Relaxed structures from a DFT study of the etch step (*Si)(*SiH)2SiH + HBr(g) → (*SiH)2SiHBr + *SiH (HBr breaking the Si-Si back bond) on Si(110), with one H on each top Si atom

They can include metastable forms, forms that only their symmetry keeps from distorting, and reference structures, such as a clean host or a free molecule. Many lattices were held, and may come from another functional. Learned potentials proposed many of the starting structures, and made any amorphous part.

A slab (1 Br, 25 H and 60 Si atoms), relaxed in r2SCAN+rVV10 with the first 24 atoms held:
86
Lattice="11.531 0 0 0 10.8715 0 0 0 25" pbc="T T F"
H 0 0.874 6
H 3.844 0.874 6
H 7.687 0.874 6
H 1.922 3.203 6
H 5.766 3.203 6
H 9.609 3.203 6
H 0 6.309 6
H 3.844 6.309 6
H 7.687 6.309 6
H 1.922 8.639 6
H 5.766 8.639 6
H 9.609 8.639 6
Si 0 0 7.214
Si 3.844 0 7.214
Si 7.687 0 7.214
Si 1.922 4.077 7.214
Si 5.766 4.077 7.214
Si 9.609 4.077 7.214
Si 0 5.436 7.214
Si 3.844 5.436 7.214
Si 7.687 5.436 7.214
Si 1.922 9.513 7.214
Si 5.766 9.513 7.214
Si 9.609 9.513 7.214
Si -0.001 1.359 9.127
Si 3.843 1.359 9.126
Si 7.687 1.36 9.126
Si 1.921 2.717 9.127
Si 5.765 2.717 9.125
Si 9.609 2.717 9.126
Si 0 6.796 9.126
Si 3.844 6.796 9.126
Si 7.687 6.795 9.127
Si 1.922 8.153 9.127
Si 5.766 8.153 9.127
Si 9.609 8.153 9.127
Si 1.922 4.078 11.044
Si 5.765 4.078 11.04
Si 9.61 4.078 11.04
Si 0 5.436 11.043
Si 3.844 5.437 11.043
Si 7.687 5.436 11.045
Si 1.922 9.512 11.044
Si 5.766 9.511 11.046
Si 9.609 9.511 11.046
Si 0 10.87 11.044
Si 3.844 10.869 11.043
Si 7.687 10.87 11.042
Si 0.001 1.36 12.96
Si 3.844 1.359 12.959
Si 7.687 1.366 12.954
Si 1.922 2.718 12.962
Si 5.763 2.721 12.955
Si 9.612 2.719 12.956
Si 0.001 6.795 12.962
Si 3.844 6.796 12.962
Si 7.687 6.786 12.971
Si 9.607 8.15 12.965
Si 1.922 8.154 12.962
Si 5.768 8.15 12.964
Si 1.922 4.084 14.871
Si 5.759 4.082 14.866
Si 9.615 4.081 14.866
Si 0.001 5.426 14.87
Si 3.842 5.427 14.869
Si 7.687 5.414 14.883
Si 1.923 9.522 14.871
Si 5.763 9.522 14.872
Si 9.614 9.522 14.871
Si 0.002 10.866 14.87
Si 3.844 10.866 14.87
Si 7.688 10.859 14.854
H 3.847 0.866 16.084
H 7.687 0.867 16.071
H 11.529 0.866 16.084
H 1.922 3.211 16.084
H 5.737 3.193 16.067
H 9.635 3.194 16.068
H 3.845 6.299 16.083
H 7.687 6.289 16.094
H 11.529 6.299 16.083
H 1.923 8.651 16.085
H 5.773 8.655 16.089
H 9.603 8.656 16.089
H 7.634 2.18 17.468
Br 7.653 2.967 18.659

A slab (1 Br, 25 H and 60 Si atoms), relaxed in r2SCAN+rVV10 with the first 24 atoms held:
86
Lattice="11.531 0 0 0 10.8715 0 0 0 25" pbc="T T F"
H 0 0.874 6
H 3.844 0.874 6
H 7.687 0.874 6
H 1.922 3.203 6
H 5.766 3.203 6
H 9.609 3.203 6
H 0 6.309 6
H 3.844 6.309 6
H 7.687 6.309 6
H 1.922 8.639 6
H 5.766 8.639 6
H 9.609 8.639 6
Si 0 0 7.214
Si 3.844 0 7.214
Si 7.687 0 7.214
Si 1.922 4.077 7.214
Si 5.766 4.077 7.214
Si 9.609 4.077 7.214
Si 0 5.436 7.214
Si 3.844 5.436 7.214
Si 7.687 5.436 7.214
Si 1.922 9.513 7.214
Si 5.766 9.513 7.214
Si 9.609 9.513 7.214
Si 0 1.359 9.126
Si 3.844 1.359 9.127
Si 7.688 1.359 9.127
Si 1.922 2.716 9.127
Si 5.766 2.717 9.126
Si 9.609 2.717 9.127
Si 0 6.795 9.127
Si 3.843 6.796 9.124
Si 7.688 6.796 9.125
Si 1.921 8.154 9.127
Si 5.765 8.153 9.126
Si 9.61 8.153 9.127
Si -0.001 0.001 11.044
Si 3.844 0 11.045
Si 7.687 0.001 11.045
Si 1.921 4.075 11.044
Si 5.765 4.077 11.043
Si 9.609 4.075 11.045
Si -0.001 5.434 11.044
Si 3.843 5.433 11.038
Si 7.687 5.434 11.039
Si 1.921 9.514 11.044
Si 5.766 9.514 11.043
Si 9.609 9.514 11.045
Si 3.844 6.798 12.95
Si 3.845 1.359 12.965
Si 7.685 1.358 12.966
Si 11.53 1.358 12.963
Si 1.921 2.715 12.963
Si 5.765 2.722 12.965
Si 9.608 2.717 12.965
Si -0.001 6.794 12.961
Si 7.688 6.791 12.956
Si 1.92 8.154 12.961
Si 5.768 8.151 12.959
Si 9.608 8.152 12.962
Si 3.839 5.421 14.849
Si 1.915 4.083 14.871
Si 5.771 4.09 14.878
Si 9.608 4.086 14.872
Si 7.692 5.434 14.87
Si 11.528 5.428 14.871
Si 1.921 9.519 14.87
Si 5.764 9.514 14.872
Si 9.608 9.517 14.872
Si 3.844 10.858 14.871
Si 7.685 10.858 14.873
Si 11.529 10.859 14.87
H -0.001 0.86 16.084
H 3.846 0.857 16.086
H 7.683 0.857 16.087
H 1.927 3.214 16.087
H 5.76 3.216 16.089
H 9.606 3.216 16.087
H 0 6.301 16.084
H 3.82 6.321 16.052
H 7.702 6.322 16.07
H 1.921 8.645 16.083
H 5.763 8.637 16.083
H 9.61 8.645 16.086
H 5.036 6.151 17.507
Br 5.782 5.825 18.681

A slab (1 Br, 25 H and 60 Si atoms), relaxed in r2SCAN+rVV10 with the first 24 atoms held:
86
Lattice="11.531 0 0 0 10.8715 0 0 0 25" pbc="T T F"
H 0 0.874 6
H 3.844 0.874 6
H 7.687 0.874 6
H 1.922 3.203 6
H 5.766 3.203 6
H 9.609 3.203 6
H 0 6.309 6
H 3.844 6.309 6
H 7.687 6.309 6
H 1.922 8.639 6
H 5.766 8.639 6
H 9.609 8.639 6
Si 0 0 7.214
Si 3.844 0 7.214
Si 7.687 0 7.214
Si 1.922 4.077 7.214
Si 5.766 4.077 7.214
Si 9.609 4.077 7.214
Si 0 5.436 7.214
Si 3.844 5.436 7.214
Si 7.687 5.436 7.214
Si 1.922 9.513 7.214
Si 5.766 9.513 7.214
Si 9.609 9.513 7.214
Si 0 1.361 9.126
Si 3.844 1.359 9.125
Si 7.688 1.359 9.125
Si 1.923 2.718 9.127
Si 5.766 2.717 9.124
Si 9.609 2.718 9.127
Si 0 6.795 9.127
Si 3.844 6.796 9.126
Si 7.687 6.796 9.126
Si 1.921 8.153 9.127
Si 5.765 8.153 9.127
Si 9.609 8.153 9.127
Si 0 0 11.042
Si 1.922 4.078 11.045
Si 5.765 4.079 11.039
Si 9.609 4.078 11.045
Si 0 5.436 11.045
Si 3.844 5.437 11.045
Si 7.687 5.437 11.045
Si 1.92 9.511 11.044
Si 5.766 9.511 11.045
Si 9.611 9.511 11.045
Si 3.843 10.867 11.039
Si 7.688 10.868 11.039
Si 5.766 2.708 12.948
Si 0 1.358 12.961
Si 3.841 1.354 12.954
Si 7.69 1.354 12.955
Si 1.922 2.716 12.961
Si 9.609 2.716 12.961
Si 0 6.791 12.966
Si 3.845 6.799 12.963
Si 7.687 6.799 12.963
Si 1.92 8.153 12.965
Si 5.766 8.16 12.971
Si 9.612 8.153 12.965
Si 5.766 4.093 14.842
Si 1.923 4.079 14.873
Si 9.609 4.079 14.873
Si 0 5.421 14.875
Si 3.84 5.427 14.87
Si 7.692 5.427 14.87
Si 1.921 9.523 14.872
Si 5.766 9.531 14.883
Si 9.611 9.522 14.872
Si 0 10.865 14.872
Si 3.84 10.867 14.868
Si 7.691 10.866 14.868
H 0 0.868 16.084
H 3.823 0.883 16.069
H 7.709 0.883 16.069
H 1.932 3.207 16.087
H 5.765 3.218 16.064
H 9.6 3.206 16.087
H 0 6.292 16.09
H 3.851 6.294 16.087
H 7.681 6.294 16.086
H 1.922 8.652 16.086
H 5.766 8.656 16.094
H 9.61 8.651 16.086
H 5.768 2.125 17.446
Br 5.771 1.386 18.67

A slab (1 Br, 25 H and 60 Si atoms), relaxed in r2SCAN+rVV10 with the first 24 atoms held:
86
Lattice="11.531 0 0 0 10.8715 0 0 0 25" pbc="T T F"
H 0 0.874 6
H 3.844 0.874 6
H 7.687 0.874 6
H 1.922 3.203 6
H 5.766 3.203 6
H 9.609 3.203 6
H 0 6.309 6
H 3.844 6.309 6
H 7.687 6.309 6
H 1.922 8.639 6
H 5.766 8.639 6
H 9.609 8.639 6
Si 0 0 7.214
Si 3.844 0 7.214
Si 7.687 0 7.214
Si 1.922 4.077 7.214
Si 5.766 4.077 7.214
Si 9.609 4.077 7.214
Si 0 5.436 7.214
Si 3.844 5.436 7.214
Si 7.687 5.436 7.214
Si 1.922 9.513 7.214
Si 5.766 9.513 7.214
Si 9.609 9.513 7.214
Si 0 1.36 9.126
Si 3.844 1.359 9.127
Si 7.687 1.36 9.125
Si 1.922 2.718 9.127
Si 5.765 2.717 9.125
Si 9.61 2.717 9.126
Si 0.001 6.795 9.126
Si 3.844 6.796 9.126
Si 7.687 6.795 9.127
Si 1.922 8.153 9.127
Si 5.766 8.153 9.126
Si 9.61 8.153 9.126
Si 0 -0.001 11.044
Si 3.844 -0.001 11.044
Si 1.922 4.077 11.045
Si 5.765 4.079 11.04
Si 9.609 4.079 11.041
Si 0 5.436 11.044
Si 3.843 5.437 11.044
Si 7.687 5.436 11.044
Si 1.922 9.513 11.044
Si 5.766 9.512 11.045
Si 9.61 9.511 11.045
Si 7.688 10.87 11.041
Si 0 1.36 12.961
Si 3.844 1.36 12.961
Si 7.687 1.366 12.952
Si 1.921 2.719 12.964
Si 5.763 2.721 12.957
Si 9.611 2.72 12.958
Si 0 6.795 12.963
Si 3.843 6.796 12.963
Si 7.686 6.787 12.968
Si 9.606 8.149 12.962
Si 1.921 8.155 12.963
Si 5.767 8.151 12.962
Si 7.687 10.856 14.849
Si 1.922 4.087 14.873
Si 5.762 4.082 14.87
Si 9.612 4.082 14.87
Si 0 5.427 14.872
Si 3.844 5.428 14.871
Si 7.687 5.419 14.881
Si 1.922 9.524 14.871
Si 5.761 9.521 14.87
Si 9.613 9.52 14.869
Si 0 10.866 14.871
Si 3.843 10.867 14.872
H 3.847 0.866 16.087
H 7.688 0.867 16.064
H 11.525 0.866 16.086
H 1.923 3.214 16.086
H 5.747 3.196 16.072
H 9.628 3.197 16.072
H 3.847 6.299 16.085
H 7.687 6.297 16.089
H 11.527 6.3 16.085
H 1.923 8.653 16.086
H 5.772 8.653 16.086
H 9.603 8.654 16.087
H 7.701 2.056 17.487
Br 7.707 2.784 18.716

A slab (1 Br, 25 H and 60 Si atoms), relaxed in r2SCAN+rVV10 with the first 24 atoms held:
86
Lattice="11.531 0 0 0 10.8715 0 0 0 25" pbc="T T F"
H 0 0.874 6
H 3.844 0.874 6
H 7.687 0.874 6
H 1.922 3.203 6
H 5.766 3.203 6
H 9.609 3.203 6
H 0 6.309 6
H 3.844 6.309 6
H 7.687 6.309 6
H 1.922 8.639 6
H 5.766 8.639 6
H 9.609 8.639 6
Si 0 0 7.214
Si 3.844 0 7.214
Si 7.687 0 7.214
Si 1.922 4.077 7.214
Si 5.766 4.077 7.214
Si 9.609 4.077 7.214
Si 0 5.436 7.214
Si 3.844 5.436 7.214
Si 7.687 5.436 7.214
Si 1.922 9.513 7.214
Si 5.766 9.513 7.214
Si 9.609 9.513 7.214
Si 0 1.36 9.127
Si 3.844 1.36 9.125
Si 7.688 1.36 9.125
Si 1.922 2.719 9.127
Si 5.765 2.717 9.125
Si 9.609 2.718 9.127
Si 0.001 6.795 9.126
Si 3.844 6.796 9.127
Si 7.687 6.795 9.127
Si 1.922 8.152 9.126
Si 5.766 8.153 9.127
Si 9.61 8.152 9.126
Si 1.922 4.079 11.045
Si 5.765 4.079 11.042
Si 9.609 4.079 11.044
Si 0 5.436 11.043
Si 3.844 5.439 11.046
Si 7.686 5.438 11.046
Si 1.922 9.511 11.044
Si 5.766 9.512 11.046
Si 9.61 9.511 11.044
Si 0 10.87 11.044
Si 3.844 10.869 11.039
Si 7.689 10.87 11.039
Si 0 1.359 12.961
Si 3.841 1.357 12.955
Si 7.689 1.358 12.954
Si 1.921 2.718 12.961
Si 5.765 2.711 12.953
Si 9.61 2.717 12.96
Si 0 6.794 12.963
Si 3.847 6.799 12.965
Si 7.684 6.798 12.966
Si 1.922 8.153 12.964
Si 5.766 8.164 12.973
Si 9.609 8.153 12.964
Si 1.921 4.083 14.871
Si 5.765 4.087 14.855
Si 9.61 4.082 14.871
Si 0 5.425 14.871
Si 3.842 5.425 14.871
Si 7.69 5.424 14.872
Si 1.921 9.521 14.871
Si 5.766 9.536 14.886
Si 9.61 9.522 14.87
Si 0 10.864 14.871
Si 3.838 10.869 14.867
Si 7.693 10.87 14.867
H -0.001 0.866 16.083
H 3.813 0.888 16.066
H 7.716 0.888 16.066
H 1.925 3.211 16.085
H 5.766 3.21 16.072
H 9.607 3.21 16.085
H 3.852 6.289 16.09
H 7.68 6.289 16.091
H 11.53 6.298 16.085
H 1.925 8.651 16.085
H 5.767 8.662 16.096
H 9.607 8.653 16.085
H 5.752 1.833 17.525
Br 5.751 1.015 18.694

A slab (1 Br, 25 H and 60 Si atoms), relaxed in r2SCAN+rVV10 with the first 24 atoms held:
86
Lattice="11.531 0 0 0 10.8715 0 0 0 25" pbc="T T F"
H 0 0.874 6
H 3.844 0.874 6
H 7.687 0.874 6
H 1.922 3.203 6
H 5.766 3.203 6
H 9.609 3.203 6
H 0 6.31 6
H 3.844 6.31 6
H 7.687 6.31 6
H 1.922 8.639 6
H 5.766 8.639 6
H 9.609 8.639 6
Si 0 0 7.214
Si 3.844 0 7.214
Si 7.687 0 7.214
Si 1.922 4.077 7.214
Si 5.766 4.077 7.214
Si 9.609 4.077 7.214
Si 0 5.436 7.214
Si 3.844 5.436 7.214
Si 7.687 5.436 7.214
Si 1.922 9.513 7.214
Si 5.766 9.513 7.214
Si 9.609 9.513 7.214
Si 0 1.362 9.126
Si 3.841 1.357 9.126
Si 7.691 1.357 9.127
Si 1.923 2.719 9.128
Si 5.766 2.708 9.11
Si 9.609 2.719 9.128
Si 0 6.793 9.128
Si 3.842 6.797 9.131
Si 7.688 6.797 9.131
Si 1.919 8.155 9.129
Si 5.765 8.151 9.124
Si 9.612 8.154 9.128
Si 1.926 4.078 11.047
Si 5.765 4.073 11.011
Si 9.605 4.079 11.046
Si 0 5.431 11.047
Si 7.683 5.433 11.049
Si 1.913 9.512 11.047
Si 5.766 9.514 11.037
Si 9.618 9.512 11.046
Si 3.84 10.864 11.042
Si 7.692 10.864 11.042
Si 0 0.014 11.05
Si 3.847 5.433 11.05
Si 5.765 2.678 12.888
Si 3.839 1.342 12.966
Si 7.692 1.342 12.966
Si -0.001 1.391 12.963
Si 1.94 2.726 12.968
Si 9.59 2.727 12.968
Si 0 6.775 12.973
Si 3.854 6.798 12.967
Si 7.675 6.798 12.965
Si 1.917 8.143 12.961
Si 9.613 8.143 12.96
Si 5.765 8.166 12.958
H 5.765 3.594 14.067
Si -0.001 0.01 14.851
Si 1.959 4.074 14.891
Si 9.572 4.075 14.891
Si 0 5.39 14.878
Si 1.905 9.524 14.86
Si 5.765 9.518 14.878
Si 9.625 9.524 14.858
Si 3.835 10.849 14.88
Si 7.695 10.848 14.879
Si 3.715 5.643 15.014
Si 7.815 5.644 15.012
H 3.177 6.684 15.946
H 8.353 6.685 15.944
H 3.806 0.843 16.093
H 7.724 0.842 16.093
H 11.529 0.865 16.077
H 1.958 3.198 16.1
H 9.572 3.198 16.1
Si 5.765 5.142 16.086
H 0 6.266 16.088
H 5.765 8.619 16.074
H 1.865 8.685 16.093
H 9.665 8.685 16.092
Br 5.767 3.076 16.965
H 5.766 6.028 17.284
